Relaxed structures from a DFT study of the reaction O-H* + O-GaMe2* → (O)2GaMe* + CH4 (later ligand exchange; following O-H* + GaMe3 → O-GaMe2* + CH4; the grafted Ga is bonded to one O and one OH of the surface) on hydroxylated bixbyite In2O3(111), with 3.4 bridging OH per nm²

They can include metastable forms and reference structures, such as a clean host or a free molecule. Learned potentials proposed many of the starting structures, and made any amorphous part.

A slab (C2GaH17In48O78), relaxed in r2SCAN+rVV10 with the first 49 atoms held:
146
Lattice="14.3236 0 0 -7.1618 12.4046 0 0 0 25" pbc="T T F"
H 4.276 0.312 6.001
H 11.913 3.546 6
H 5.291 8.563 6
H 0.086 6.326 6.257
H -1.729 9.163 6.256
H 1.632 9.319 6.257
O 4.125 0.157 6.938
O 12.12 3.493 6.937
O 5.232 8.755 6.94
O -0.043 6.332 7.211
O 1.694 9.202 7.211
O -1.659 9.272 7.21
O 3.449 5.996 7.622
O -3.697 6.417 7.621
O 0.241 12.394 7.621
O 8.838 3.029 7.812
O 5.363 3.233 7.812
O 7.277 6.14 7.812
O 10.528 0.131 7.859
O 2.008 3.218 7.858
O 8.942 9.053 7.859
In -1.904 5.331 8.169
In 3.492 8.091 8.17
In -1.595 11.385 8.169
In 3.666 1.933 8.328
In 7.031 1.986 8.265
In 10.812 2.209 8.328
In 9.084 5.096 8.264
In 5.364 5.319 8.264
In 7 8.26 8.328
In -0.003 8.269 8.389
In 1.7 5.216 8.525
In -3.497 8.32 8.525
In 1.79 11.269 8.525
In 0.347 2.245 8.673
In -5.394 10.978 8.673
In 5.04 11.583 8.672
O 1.87 0.644 8.817
O 12.826 1.298 8.816
O 6.782 10.46 8.818
O -0.257 4.351 9.133
O 3.517 10.007 9.134
O -3.268 10.448 9.133
O 5.279 0.783 9.196
O 11.002 4.181 9.196
O 5.197 7.437 9.195
O -1.653 7.294 9.305
O 1.667 7.327 9.305
O -0.021 10.185 9.306
O 7.324 2.227 10.339
O 5.449 4.941 10.328
O 8.723 5.186 10.339
O 10.542 1.832 10.549
O 3.473 2.351 10.524
O 7.452 8.206 10.522
O 1.941 4.888 10.684
O -3.901 8.276 10.693
O 1.956 11.652 10.708
O 0.3 2.031 10.837
O -5.551 11.139 10.834
O 5.262 11.647 10.843
In 12.55 1.353 11.146
In 2.048 0.869 11.171
In 5.387 1.31 11.187
In 10.497 4.034 11.21
In 5.566 7.08 11.214
In 6.894 10.179 11.173
In 0.002 4.148 11.304
In -3.579 10.335 11.313
In 3.58 10.33 11.316
In 7.158 4.118 11.367
In 0.267 10.481 11.438
In 8.768 1.182 11.532
In 3.812 4.23 11.463
In 1.781 6.931 11.453
In 8.904 6.978 11.463
In -2.061 7.389 11.459
O -0.291 6.26 11.77
O 1.861 9.034 11.776
O -1.591 9.539 11.787
O -1.926 3.401 11.924
O 5.197 9.046 11.967
O -3.266 12.391 11.953
O 6.853 0.053 12.085
O 10.838 5.917 12.131
O 3.758 6.432 12.123
O 5.595 3.039 12.387
O 8.884 3.257 12.393
O 6.996 6.017 12.372
O 1.624 0.973 13.308
O 12.682 0.973 13.267
O 7.252 10.462 13.275
O 0.274 3.966 13.473
O 3.31 4.086 13.462
O 9.031 7.468 13.464
O -3.876 10.183 13.473
O 3.558 10.675 13.468
O 9.055 0.739 13.645
O 1.485 7.001 13.799
O -1.861 7.621 13.791
In 2.103 9.1 13.945
O 0.364 10.264 13.904
In -0.34 6.041 13.956
In -1.785 9.678 13.967
In -1.67 3.077 14.088
In -3.74 12.339 14.111
In 7.118 0.078 14.203
In 5.381 9.47 14.159
In 7.149 12.37 14.236
In 3.493 6.076 14.327
In 10.653 6.337 14.33
In 10.966 0.189 14.398
In 7.274 6.293 14.448
In 1.874 2.936 14.469
In 8.944 2.954 14.477
In 5.185 3.197 14.453
In 8.754 9.286 14.454
O -1.995 5.07 14.778
O 3.786 8.159 14.751
O -1.857 11.613 14.784
O 7.004 2.132 14.894
O 8.942 5.042 14.889
O 5.455 5.251 14.889
O 3.656 1.842 15.03
O 10.892 2.307 14.952
O 6.923 8.291 15.036
O 5.558 11.388 15.307
O 0.02 1.959 15.379
O -5.453 11.399 15.399
O 2.165 4.802 15.681
O -4.083 8.129 15.682
H -0.144 1.926 16.33
H -5.407 11.513 16.354
O 3.159 12.005 16.399
H 2.287 4.801 16.635
H -4.194 8.001 16.629
H 10.001 0.381 16.865
H 4.121 8.992 17.123
Ga 4.91 11.416 17.114
H 12.497 1.511 17.495
H 5.736 9.106 17.81
C 4.757 9.589 17.781
C 12.817 0.602 18.016
H 13.912 0.57 18.046
H 4.334 9.573 18.788
H 12.478 0.683 19.051

A slab (C2GaH17In48O78), relaxed in r2SCAN+rVV10 with the first 49 atoms held:
146
Lattice="14.3236 0 0 -7.1618 12.4046 0 0 0 25" pbc="T T F"
H 4.276 0.312 6.001
H 11.913 3.546 6
H 5.291 8.563 6
H 0.086 6.326 6.257
H -1.729 9.163 6.256
H 1.632 9.319 6.257
O 4.125 0.157 6.938
O 12.12 3.493 6.937
O 5.232 8.755 6.94
O -0.043 6.332 7.211
O 1.694 9.202 7.211
O -1.659 9.272 7.21
O 3.449 5.996 7.622
O -3.697 6.417 7.621
O 0.241 12.394 7.621
O 8.838 3.029 7.812
O 5.363 3.233 7.812
O 7.277 6.14 7.812
O 10.528 0.131 7.859
O 2.008 3.218 7.858
O 8.942 9.053 7.859
In -1.904 5.331 8.169
In 3.492 8.091 8.17
In -1.595 11.385 8.169
In 3.666 1.933 8.328
In 7.031 1.986 8.265
In 10.812 2.209 8.328
In 9.084 5.096 8.264
In 5.364 5.319 8.264
In 7 8.26 8.328
In -0.003 8.269 8.389
In 1.7 5.216 8.525
In -3.497 8.32 8.525
In 1.79 11.269 8.525
In 0.347 2.245 8.673
In -5.394 10.978 8.673
In 5.04 11.583 8.672
O 1.87 0.644 8.817
O 12.826 1.298 8.816
O 6.782 10.46 8.818
O -0.257 4.351 9.133
O 3.517 10.007 9.134
O -3.268 10.448 9.133
O 5.279 0.783 9.196
O 11.002 4.181 9.196
O 5.197 7.437 9.195
O -1.653 7.294 9.305
O 1.667 7.327 9.305
O -0.021 10.185 9.306
O 7.324 2.227 10.339
O 5.449 4.94 10.328
O 8.723 5.186 10.339
O 10.542 1.832 10.549
O 3.473 2.351 10.524
O 7.451 8.206 10.522
O 1.941 4.889 10.684
O -3.901 8.276 10.693
O 1.956 11.652 10.708
O 0.3 2.031 10.838
O -5.551 11.14 10.834
O 5.262 11.647 10.844
In 12.55 1.353 11.146
In 2.049 0.87 11.172
In 5.387 1.31 11.187
In 10.497 4.033 11.21
In 5.565 7.08 11.214
In 6.894 10.179 11.173
In 0.002 4.149 11.305
In -3.579 10.335 11.313
In 3.58 10.33 11.317
In 7.158 4.118 11.366
In 0.267 10.481 11.438
In 8.769 1.182 11.533
In 3.812 4.23 11.463
In 1.78 6.931 11.453
In 8.904 6.978 11.463
In -2.061 7.388 11.459
O -0.291 6.26 11.77
O 1.861 9.034 11.775
O -1.591 9.539 11.787
O -1.926 3.401 11.923
O 5.197 9.046 11.967
O -3.266 12.391 11.953
O 6.853 0.053 12.086
O 10.838 5.916 12.131
O 3.758 6.432 12.122
O 5.595 3.04 12.386
O 8.884 3.257 12.392
O 6.996 6.017 12.372
O 1.624 0.972 13.308
O 12.683 0.974 13.266
O 7.254 10.46 13.275
O 0.274 3.966 13.474
O 3.309 4.085 13.463
O 9.029 7.467 13.464
O -3.876 10.183 13.472
O 3.556 10.676 13.469
O 9.056 0.739 13.646
O 1.485 7.001 13.798
O -1.861 7.621 13.79
In 2.103 9.099 13.944
O 0.364 10.264 13.905
In -0.34 6.042 13.956
In -1.785 9.678 13.967
In -1.67 3.078 14.088
In -3.74 12.339 14.111
In 7.118 0.078 14.204
In 5.38 9.469 14.159
In 7.149 12.369 14.236
In 3.493 6.076 14.327
In 10.653 6.337 14.329
In 10.967 0.19 14.398
In 7.274 6.292 14.448
In 1.873 2.935 14.471
In 8.943 2.954 14.476
In 5.184 3.196 14.453
In 8.755 9.286 14.454
O -1.995 5.071 14.778
O 3.786 8.159 14.75
O -1.856 11.613 14.785
O 7.004 2.133 14.896
O 8.943 5.041 14.889
O 5.455 5.25 14.888
O 3.655 1.841 15.032
O 10.892 2.309 14.952
O 6.924 8.29 15.037
O 5.558 11.385 15.303
O 0.019 1.959 15.379
O -5.453 11.399 15.399
O 2.169 4.803 15.682
O -4.08 8.129 15.681
H -0.142 1.923 16.33
H -5.406 11.513 16.354
O 3.168 12.029 16.409
H 2.294 4.805 16.635
H -4.193 8.001 16.628
H 10.036 0.419 16.867
Ga 4.911 11.406 17.112
H 3.894 9.075 17.259
H 12.527 1.49 17.542
H 5.63 8.996 17.516
C 4.731 9.571 17.752
H 13.954 0.526 18.008
C 12.86 0.565 18.025
H 4.572 9.539 18.832
H 12.565 0.62 19.075

A slab (C2GaH17In48O78), relaxed in r2SCAN+rVV10 with the first 49 atoms held:
146
Lattice="14.3236 0 0 -7.1618 12.4046 0 0 0 25" pbc="T T F"
H 4.276 0.312 6.001
H 11.913 3.546 6
H 5.291 8.563 6
H 0.086 6.326 6.257
H -1.729 9.163 6.256
H 1.632 9.319 6.257
O 4.125 0.157 6.938
O 12.12 3.493 6.937
O 5.232 8.755 6.94
O -0.043 6.332 7.211
O 1.694 9.202 7.211
O -1.659 9.272 7.21
O 3.449 5.996 7.622
O -3.697 6.417 7.621
O 0.241 12.394 7.621
O 8.838 3.029 7.812
O 5.363 3.233 7.812
O 7.277 6.14 7.812
O 10.528 0.131 7.859
O 2.008 3.218 7.858
O 8.942 9.053 7.859
In -1.904 5.331 8.169
In 3.492 8.091 8.17
In -1.595 11.385 8.169
In 3.666 1.933 8.328
In 7.031 1.986 8.265
In 10.812 2.209 8.328
In 9.084 5.096 8.264
In 5.364 5.319 8.264
In 7 8.26 8.328
In -0.003 8.269 8.389
In 1.7 5.216 8.525
In -3.497 8.32 8.525
In 1.79 11.269 8.525
In 0.347 2.245 8.673
In -5.394 10.978 8.673
In 5.04 11.583 8.672
O 1.87 0.644 8.817
O 12.826 1.298 8.816
O 6.782 10.46 8.818
O -0.257 4.351 9.133
O 3.517 10.007 9.134
O -3.268 10.448 9.133
O 5.279 0.783 9.196
O 11.002 4.181 9.196
O 5.197 7.437 9.195
O -1.653 7.294 9.305
O 1.667 7.327 9.305
O -0.021 10.185 9.306
O 7.324 2.225 10.341
O 5.451 4.942 10.329
O 8.723 5.184 10.34
O 10.541 1.831 10.549
O 3.472 2.351 10.523
O 7.452 8.206 10.523
O 1.943 4.888 10.682
O -3.899 8.277 10.694
O 1.956 11.654 10.709
O 0.3 2.03 10.836
O -5.551 11.139 10.834
O 5.262 11.646 10.841
In 12.549 1.352 11.147
In 2.048 0.869 11.171
In 5.386 1.311 11.186
In 10.496 4.032 11.211
In 5.567 7.081 11.215
In 6.894 10.179 11.174
In 0.003 4.147 11.302
In -3.579 10.335 11.315
In 3.58 10.333 11.316
In 7.16 4.117 11.371
In 1.78 6.928 11.449
In 0.264 10.486 11.431
In 8.77 1.184 11.539
In 3.814 4.23 11.462
In 8.905 6.977 11.464
In -2.061 7.389 11.461
O -0.292 6.26 11.767
O 1.853 9.036 11.77
O -1.586 9.542 11.793
O -1.924 3.401 11.919
O 5.195 9.047 11.969
O -3.266 12.391 11.953
O 6.851 0.05 12.087
O 10.837 5.917 12.131
O 3.757 6.437 12.123
O 5.591 3.041 12.384
O 8.885 3.253 12.4
O 6.996 6.017 12.373
O 1.623 0.973 13.306
O 12.681 0.968 13.262
O 7.251 10.463 13.276
O 0.276 3.968 13.469
O 3.31 4.088 13.462
O 9.03 7.467 13.465
O -3.874 10.181 13.473
O 3.555 10.674 13.47
O 9.049 0.733 13.653
O 1.486 6.996 13.793
O -1.861 7.622 13.791
In 2.101 9.087 13.926
O 0.371 10.264 13.948
In -0.342 6.04 13.952
In -1.783 9.678 13.972
In -1.665 3.074 14.082
In -3.744 12.34 14.111
In 7.106 0.091 14.205
In 5.379 9.478 14.162
In 7.147 12.373 14.236
In 3.495 6.078 14.329
In 10.651 6.334 14.331
In 10.959 0.191 14.415
In 7.275 6.293 14.45
In 1.873 2.938 14.469
In 8.948 2.947 14.493
In 5.182 3.201 14.453
In 8.753 9.286 14.454
O -1.995 5.068 14.774
O 3.781 8.164 14.763
O -1.861 11.615 14.786
O 6.997 2.14 14.889
O 10.901 2.302 14.934
O 8.943 5.039 14.891
O 5.453 5.256 14.89
O 3.654 1.844 15.028
O 6.92 8.292 15.034
O 5.56 11.402 15.312
O 0.021 1.966 15.373
O -5.451 11.399 15.397
O 2.167 4.805 15.681
O -4.083 8.128 15.682
H -0.159 1.934 16.321
H 2.509 11.256 16.445
H -5.403 11.513 16.353
O 3.138 11.983 16.417
H 2.288 4.801 16.635
H -4.194 7.999 16.629
Ga 4.899 11.436 17.124
H 4.177 8.981 17.159
H 12.396 1.538 17.41
C 4.78 9.612 17.816
H 5.774 9.16 17.864
C 12.754 0.667 17.967
H 13.848 0.674 18.009
H 4.348 9.593 18.819
H 12.397 0.77 18.993

A slab (C2GaH17In48O78), relaxed in r2SCAN+rVV10 with the first 49 atoms held:
146
Lattice="14.3236 0 0 -7.1618 12.4046 0 0 0 25" pbc="T T F"
H 4.276 0.312 6.001
H 11.913 3.546 6
H 5.291 8.563 6
H 0.086 6.326 6.257
H -1.729 9.163 6.256
H 1.632 9.319 6.257
O 4.125 0.157 6.938
O 12.12 3.493 6.937
O 5.232 8.755 6.94
O -0.043 6.332 7.211
O 1.694 9.202 7.21
O -1.659 9.272 7.21
O 3.449 5.996 7.622
O -3.696 6.416 7.621
O 0.241 12.394 7.621
O 8.838 3.029 7.812
O 5.363 3.233 7.812
O 7.277 6.14 7.812
O 10.528 0.13 7.859
O 2.008 3.218 7.858
O 8.942 9.052 7.859
In -1.904 5.331 8.169
In 3.492 8.091 8.17
In -1.595 11.385 8.169
In 3.666 1.933 8.328
In 7.031 1.986 8.265
In 10.812 2.209 8.328
In 9.084 5.096 8.264
In 5.364 5.319 8.264
In 7 8.26 8.328
In -0.003 8.269 8.389
In 1.7 5.216 8.525
In -3.497 8.32 8.525
In 1.79 11.269 8.525
In 0.347 2.245 8.673
In -5.394 10.978 8.673
In 5.04 11.583 8.672
O 1.87 0.644 8.817
O 12.826 1.298 8.816
O 6.782 10.46 8.818
O -0.257 4.351 9.133
O 3.517 10.007 9.134
O -3.268 10.448 9.133
O 5.279 0.783 9.196
O 11.002 4.181 9.196
O 5.198 7.437 9.195
O -1.653 7.294 9.305
O 1.667 7.327 9.305
O -0.021 10.185 9.306
O 7.325 2.227 10.339
O 5.449 4.94 10.328
O 8.723 5.186 10.339
O 10.542 1.832 10.549
O 3.473 2.351 10.524
O 7.452 8.206 10.522
O 1.941 4.889 10.684
O -3.901 8.276 10.693
O 1.956 11.652 10.708
O 0.3 2.031 10.838
O -5.551 11.14 10.834
O 5.262 11.647 10.843
In 12.55 1.353 11.146
In 2.048 0.869 11.172
In 5.387 1.31 11.187
In 10.497 4.033 11.21
In 5.566 7.081 11.214
In 6.894 10.18 11.173
In 0.002 4.149 11.305
In -3.579 10.335 11.312
In 3.58 10.33 11.316
In 7.158 4.118 11.366
In 0.267 10.481 11.439
In 8.769 1.182 11.532
In 3.812 4.23 11.462
In 1.781 6.931 11.453
In 8.904 6.978 11.463
In -2.061 7.388 11.459
O -0.291 6.26 11.77
O 1.861 9.034 11.775
O -1.592 9.539 11.787
O -1.926 3.401 11.924
O 5.197 9.046 11.967
O -3.267 12.391 11.953
O 6.853 0.053 12.085
O 10.838 5.916 12.131
O 3.758 6.432 12.123
O 5.595 3.04 12.386
O 8.884 3.257 12.392
O 6.996 6.017 12.372
O 1.624 0.973 13.308
O 12.682 0.973 13.266
O 7.253 10.462 13.274
O 0.274 3.967 13.473
O 3.31 4.085 13.462
O 9.031 7.467 13.464
O -3.877 10.183 13.473
O 3.557 10.675 13.468
O 9.055 0.739 13.646
O 1.485 7.002 13.799
O -1.861 7.621 13.791
In 2.103 9.1 13.944
O 0.364 10.264 13.904
In -0.34 6.042 13.956
In -1.787 9.677 13.968
In -1.67 3.077 14.089
In -3.74 12.339 14.111
In 7.118 0.077 14.203
In 5.381 9.47 14.158
In 7.149 12.37 14.237
In 3.493 6.076 14.327
In 10.653 6.337 14.33
In 10.967 0.189 14.398
In 7.274 6.293 14.448
In 1.873 2.936 14.469
In 8.944 2.954 14.476
In 5.185 3.196 14.453
In 8.753 9.286 14.454
O -1.995 5.07 14.779
O 3.787 8.158 14.751
O -1.857 11.612 14.785
O 7.004 2.132 14.895
O 8.943 5.041 14.889
O 5.454 5.251 14.888
O 3.655 1.842 15.031
O 10.892 2.308 14.953
O 6.923 8.291 15.035
O 5.559 11.386 15.306
O 0.018 1.96 15.378
O -5.454 11.399 15.399
O 2.166 4.801 15.681
O -4.081 8.13 15.681
H -0.147 1.925 16.329
H -5.408 11.513 16.354
O 3.164 12.014 16.403
H 2.287 4.801 16.635
H -4.191 8.004 16.628
H 10.012 0.393 16.867
H 4.201 8.964 17.078
Ga 4.913 11.415 17.114
H 12.501 1.507 17.532
C 4.739 9.593 17.79
H 5.722 9.143 17.949
C 12.846 0.588 18.017
H 13.94 0.559 17.995
H 4.201 9.584 18.74
H 12.556 0.644 19.068

A slab (CGaH13In48O78), relaxed in r2SCAN+rVV10 with the first 49 atoms held:
141
Lattice="14.3236 0 0 -7.1618 12.4046 0 0 0 25" pbc="T T F"
H 4.276 0.312 6.001
H 11.913 3.546 6
H 5.291 8.563 6
H 0.086 6.326 6.257
H -1.729 9.163 6.256
H 1.632 9.319 6.257
O 4.125 0.157 6.938
O 12.12 3.493 6.937
O 5.232 8.755 6.94
O -0.043 6.332 7.211
O 1.694 9.202 7.21
O -1.659 9.272 7.21
O 3.449 5.996 7.622
O -3.696 6.416 7.621
O 0.241 12.394 7.621
O 8.838 3.029 7.812
O 5.363 3.233 7.812
O 7.277 6.14 7.812
O 10.528 0.13 7.859
O 2.008 3.218 7.858
O 8.942 9.052 7.859
In -1.904 5.331 8.169
In 3.492 8.091 8.17
In -1.595 11.385 8.169
In 3.666 1.933 8.328
In 7.031 1.986 8.265
In 10.812 2.209 8.328
In 9.084 5.096 8.264
In 5.364 5.319 8.264
In 7 8.26 8.328
In -0.003 8.269 8.389
In 1.7 5.216 8.525
In -3.497 8.32 8.525
In 1.79 11.269 8.525
In 0.347 2.245 8.673
In -5.394 10.978 8.673
In 5.04 11.583 8.672
O 1.87 0.644 8.817
O 12.826 1.298 8.816
O 6.782 10.46 8.818
O -0.257 4.351 9.133
O 3.517 10.007 9.134
O -3.268 10.448 9.133
O 5.279 0.783 9.196
O 11.002 4.181 9.196
O 5.198 7.437 9.195
O -1.653 7.294 9.305
O 1.667 7.327 9.305
O -0.021 10.185 9.306
O 7.34 2.224 10.341
O 5.455 4.937 10.332
O 8.735 5.189 10.35
O 10.543 1.835 10.545
O 3.488 2.356 10.52
O 7.448 8.193 10.516
O 1.945 4.888 10.681
O -3.904 8.286 10.705
O 1.951 11.651 10.712
O 0.313 2.031 10.835
O -5.551 11.141 10.832
O 5.241 11.649 10.831
In 2.074 0.868 11.146
In 12.556 1.366 11.113
In 6.87 10.165 11.138
In 5.412 1.319 11.18
In 10.508 4.043 11.219
In 5.564 7.066 11.213
In 0.005 4.15 11.307
In -3.598 10.335 11.332
In 3.566 10.324 11.307
In 7.174 4.116 11.371
In 0.253 10.484 11.442
In 3.813 4.228 11.475
In 1.781 6.925 11.454
In 8.9 6.99 11.495
In -2.066 7.396 11.464
In 8.787 1.178 11.55
O -0.299 6.269 11.761
O 1.844 9.036 11.776
O -1.611 9.556 11.815
O -1.921 3.4 11.938
O 5.15 9.027 11.935
O -3.224 12.383 11.926
O 6.885 0.069 12.103
O 10.824 5.932 12.144
O 3.758 6.42 12.131
O 5.608 3.042 12.388
O 8.905 3.228 12.409
O 7.01 6.015 12.375
O 12.722 0.965 13.203
O 7.179 10.428 13.199
O 1.704 0.955 13.279
O 0.301 3.992 13.458
O 3.315 4.073 13.476
O 9.023 7.522 13.496
O -3.916 10.261 13.549
O 3.553 10.676 13.484
O 9.112 0.695 13.707
O 1.48 6.989 13.788
O -1.864 7.631 13.797
In -0.35 6.039 13.947
In 2.085 9.076 13.939
O 0.363 10.258 13.93
In -1.807 9.684 13.996
In -1.606 3.062 14.123
In 5.356 9.464 14.131
In -7.119 12.356 14.113
In -3.679 12.379 14.08
In 7.139 0.079 14.215
In 11.09 0.186 14.338
In 3.495 6.068 14.338
In 10.646 6.36 14.347
In 1.874 2.936 14.509
In 8.99 2.933 14.499
In 5.205 3.2 14.457
In 7.282 6.296 14.452
In 8.697 9.338 14.548
O -2.004 5.062 14.763
O 3.765 8.16 14.762
O -1.832 11.624 14.796
O 7.035 2.131 14.884
O 8.956 5.029 14.872
O 5.465 5.249 14.89
O 3.683 1.843 15.033
O 10.945 2.235 14.977
O 6.861 8.27 15.027
O 0.034 1.98 15.282
O 5.508 11.416 15.333
O -6.01 11.211 15.595
O 2.187 4.811 15.694
O -4.085 8.122 15.696
H -0.081 1.625 16.219
H 2.29 4.812 16.649
H -4.078 8.059 16.655
Ga 6.832 11.226 16.786
O -0.229 0.569 17.422
H 6.229 8.87 17.471
C 6.496 9.769 18.026
H 13.438 0.774 18.092
H 7.39 9.568 18.617
H 5.685 10.028 18.709

A slab (CGaH13In48O78), relaxed in r2SCAN+rVV10 with the first 49 atoms held:
141
Lattice="14.3236 0 0 -7.1618 12.4046 0 0 0 25" pbc="T T F"
H 4.276 0.312 6.001
H 11.913 3.546 6
H 5.291 8.563 6
H 0.086 6.326 6.257
H -1.729 9.163 6.256
H 1.632 9.319 6.257
O 4.125 0.157 6.938
O 12.12 3.493 6.937
O 5.232 8.755 6.94
O -0.043 6.332 7.211
O 1.694 9.202 7.21
O -1.659 9.272 7.21
O 3.449 5.996 7.622
O -3.696 6.416 7.621
O 0.241 12.394 7.621
O 8.838 3.029 7.812
O 5.363 3.233 7.812
O 7.277 6.14 7.812
O 10.528 0.13 7.859
O 2.008 3.218 7.858
O 8.942 9.052 7.859
In -1.904 5.331 8.169
In 3.492 8.091 8.17
In -1.595 11.385 8.169
In 3.666 1.933 8.328
In 7.031 1.986 8.265
In 10.812 2.209 8.328
In 9.084 5.096 8.264
In 5.364 5.319 8.264
In 7 8.26 8.328
In -0.003 8.269 8.389
In 1.7 5.216 8.525
In -3.497 8.32 8.525
In 1.79 11.269 8.525
In 0.347 2.245 8.673
In -5.394 10.978 8.673
In 5.04 11.583 8.672
O 1.87 0.644 8.817
O 12.826 1.298 8.816
O 6.782 10.46 8.818
O -0.257 4.351 9.133
O 3.517 10.007 9.134
O -3.268 10.448 9.133
O 5.279 0.783 9.196
O 11.002 4.181 9.196
O 5.198 7.437 9.195
O -1.653 7.294 9.305
O 1.667 7.327 9.305
O -0.021 10.185 9.306
O 7.34 2.223 10.342
O 5.455 4.936 10.332
O 8.735 5.189 10.35
O 10.543 1.834 10.546
O 3.489 2.356 10.519
O 7.448 8.193 10.516
O 1.945 4.888 10.681
O -3.904 8.286 10.704
O 1.951 11.651 10.713
O 0.313 2.031 10.835
O -5.551 11.141 10.832
O 5.241 11.649 10.831
In 2.074 0.869 11.145
In 12.556 1.365 11.115
In 6.87 10.165 11.136
In 5.413 1.319 11.18
In 10.508 4.042 11.22
In 5.564 7.066 11.212
In 0.005 4.15 11.307
In -3.598 10.336 11.332
In 3.566 10.326 11.308
In 7.174 4.116 11.371
In 0.253 10.484 11.442
In 3.813 4.228 11.474
In 1.781 6.926 11.454
In 8.9 6.99 11.495
In -2.066 7.396 11.464
In 8.787 1.178 11.552
O -0.299 6.269 11.761
O 1.845 9.037 11.778
O -1.61 9.556 11.814
O -1.92 3.4 11.939
O 5.149 9.027 11.933
O -3.225 12.384 11.927
O 6.884 0.068 12.103
O 10.824 5.932 12.143
O 3.758 6.42 12.13
O 5.607 3.042 12.388
O 8.903 3.228 12.409
O 7.01 6.015 12.375
O 12.725 0.961 13.205
O 7.177 10.428 13.196
O 1.705 0.96 13.278
O 0.302 3.992 13.458
O 3.316 4.071 13.476
O 9.024 7.522 13.496
O -3.914 10.26 13.547
O 3.557 10.678 13.487
O 9.111 0.692 13.708
O 1.481 6.99 13.788
O -1.865 7.632 13.796
In -0.349 6.04 13.947
In 2.086 9.077 13.94
O 0.363 10.258 13.931
In -1.809 9.684 13.996
In -1.607 3.063 14.126
In 5.357 9.463 14.126
In -7.114 12.355 14.111
In -3.68 12.379 14.08
In 7.14 0.076 14.216
In 11.09 0.189 14.343
In 3.495 6.069 14.337
In 10.646 6.36 14.346
In 1.872 2.936 14.505
In 8.987 2.935 14.499
In 5.204 3.199 14.457
In 7.281 6.296 14.452
In 8.698 9.338 14.547
O -2.003 5.064 14.763
O 3.766 8.159 14.761
O -1.834 11.623 14.798
O 7.033 2.13 14.884
O 8.955 5.03 14.873
O 5.464 5.248 14.891
O 3.679 1.843 15.039
O 10.941 2.24 14.965
O 6.86 8.27 15.024
O 0.028 1.98 15.284
O 5.513 11.416 15.334
O -6.005 11.209 15.59
O 2.187 4.809 15.694
O -4.08 8.123 15.695
H -0.106 1.627 16.217
H 2.287 4.817 16.649
H -4.081 8.052 16.654
Ga 6.809 11.219 16.778
O 13.929 0.566 17.406
H 6.163 8.881 17.481
C 6.567 9.74 18.016
H 0.083 0.692 18.228
H 7.525 9.452 18.452
H 5.889 10.025 18.821

A slab (CGaH13In48O78), relaxed in r2SCAN+rVV10 with the first 49 atoms held:
141
Lattice="14.3236 0 0 -7.1618 12.4046 0 0 0 25" pbc="T T F"
H 4.276 0.312 6.001
H 11.913 3.546 6
H 5.291 8.563 6
H 0.086 6.326 6.257
H -1.729 9.163 6.256
H 1.632 9.319 6.257
O 4.125 0.157 6.938
O 12.12 3.493 6.937
O 5.232 8.755 6.94
O -0.043 6.332 7.211
O 1.694 9.202 7.21
O -1.659 9.272 7.21
O 3.449 5.996 7.622
O -3.696 6.416 7.621
O 0.241 12.394 7.621
O 8.838 3.029 7.812
O 5.363 3.233 7.812
O 7.277 6.14 7.812
O 10.528 0.13 7.859
O 2.008 3.218 7.858
O 8.942 9.052 7.859
In -1.904 5.331 8.169
In 3.492 8.091 8.17
In -1.595 11.385 8.169
In 3.666 1.933 8.328
In 7.031 1.986 8.265
In 10.812 2.209 8.328
In 9.084 5.096 8.264
In 5.364 5.319 8.264
In 7 8.26 8.328
In -0.003 8.269 8.389
In 1.7 5.216 8.525
In -3.497 8.32 8.525
In 1.79 11.269 8.525
In 0.347 2.245 8.673
In -5.394 10.978 8.673
In 5.04 11.583 8.672
O 1.87 0.644 8.817
O 12.826 1.298 8.816
O 6.782 10.46 8.818
O -0.257 4.351 9.133
O 3.517 10.007 9.134
O -3.268 10.448 9.133
O 5.279 0.783 9.196
O 11.002 4.181 9.196
O 5.198 7.437 9.195
O -1.653 7.294 9.305
O 1.667 7.327 9.305
O -0.021 10.185 9.306
O 7.32 2.22 10.34
O 5.442 4.946 10.328
O 8.725 5.188 10.34
O 10.521 1.842 10.541
O 3.482 2.36 10.515
O 7.447 8.203 10.518
O 1.937 4.884 10.691
O -3.898 8.274 10.692
O 1.963 11.651 10.724
O 0.304 2.026 10.833
O -5.548 11.146 10.832
O 5.257 11.64 10.828
In 2.067 0.877 11.145
In 12.53 1.369 11.108
In 5.394 1.315 11.186
In 10.504 4.031 11.22
In 5.558 7.09 11.218
In 6.888 10.172 11.153
In 0.004 4.137 11.315
In -3.575 10.335 11.31
In 3.587 10.339 11.334
In 7.151 4.124 11.352
In 0.271 10.479 11.441
In 3.811 4.234 11.469
In 1.779 6.929 11.455
In 8.903 6.98 11.467
In -2.059 7.382 11.464
In 8.767 1.18 11.554
O -0.286 6.245 11.786
O 1.872 9.036 11.789
O -1.582 9.537 11.784
O -1.91 3.41 11.928
O 5.187 9.054 11.986
O -3.26 12.396 11.953
O 6.86 0.056 12.093
O 10.829 5.917 12.135
O 3.753 6.434 12.127
O 5.587 3.049 12.384
O 8.861 3.248 12.378
O 6.99 6.023 12.371
O 12.602 0.941 13.167
O 7.266 10.447 13.235
O 1.657 1.031 13.283
O 0.283 3.925 13.523
O 3.304 4.09 13.472
O 9.028 7.481 13.465
O -3.862 10.181 13.457
O 3.57 10.686 13.536
O 9.048 0.701 13.702
O 1.487 6.989 13.813
O -1.859 7.616 13.778
O 0.366 10.251 13.923
In -0.342 6.031 13.973
In 2.107 9.086 13.953
In -1.785 9.669 13.967
In -1.63 3.036 14.135
In -3.735 12.337 14.114
In 7.158 12.401 14.05
In 7.101 0.078 14.211
In 5.39 9.508 14.198
In 3.492 6.082 14.337
In 10.652 6.333 14.332
In 10.99 0.224 14.412
In 7.259 6.328 14.446
In 1.879 2.927 14.491
In 8.872 3.006 14.462
In 5.166 3.213 14.451
In 8.766 9.303 14.456
O 10.82 2.431 14.816
O -1.989 5.07 14.782
O 3.793 8.165 14.771
O -1.858 11.606 14.793
O 6.97 2.142 14.882
O 8.912 5.077 14.897
O 5.448 5.267 14.889
O 3.646 1.841 15.048
O 6.928 8.322 15.046
O -5.427 11.409 15.34
O 5.653 11.458 15.295
O -0.381 1.673 15.467
O 2.163 4.77 15.697
O -4.06 8.14 15.67
H -5.438 11.564 16.291
H 10.954 1.569 16.496
Ga 13.068 0.402 16.638
O 11.185 0.63 16.618
H -4.15 8.03 16.621
H 2.241 4.761 16.655
C 13.978 0.018 18.31
H 0.705 0.306 18.259
H 6.744 11.359 18.541
H 13.518 0.577 19.125
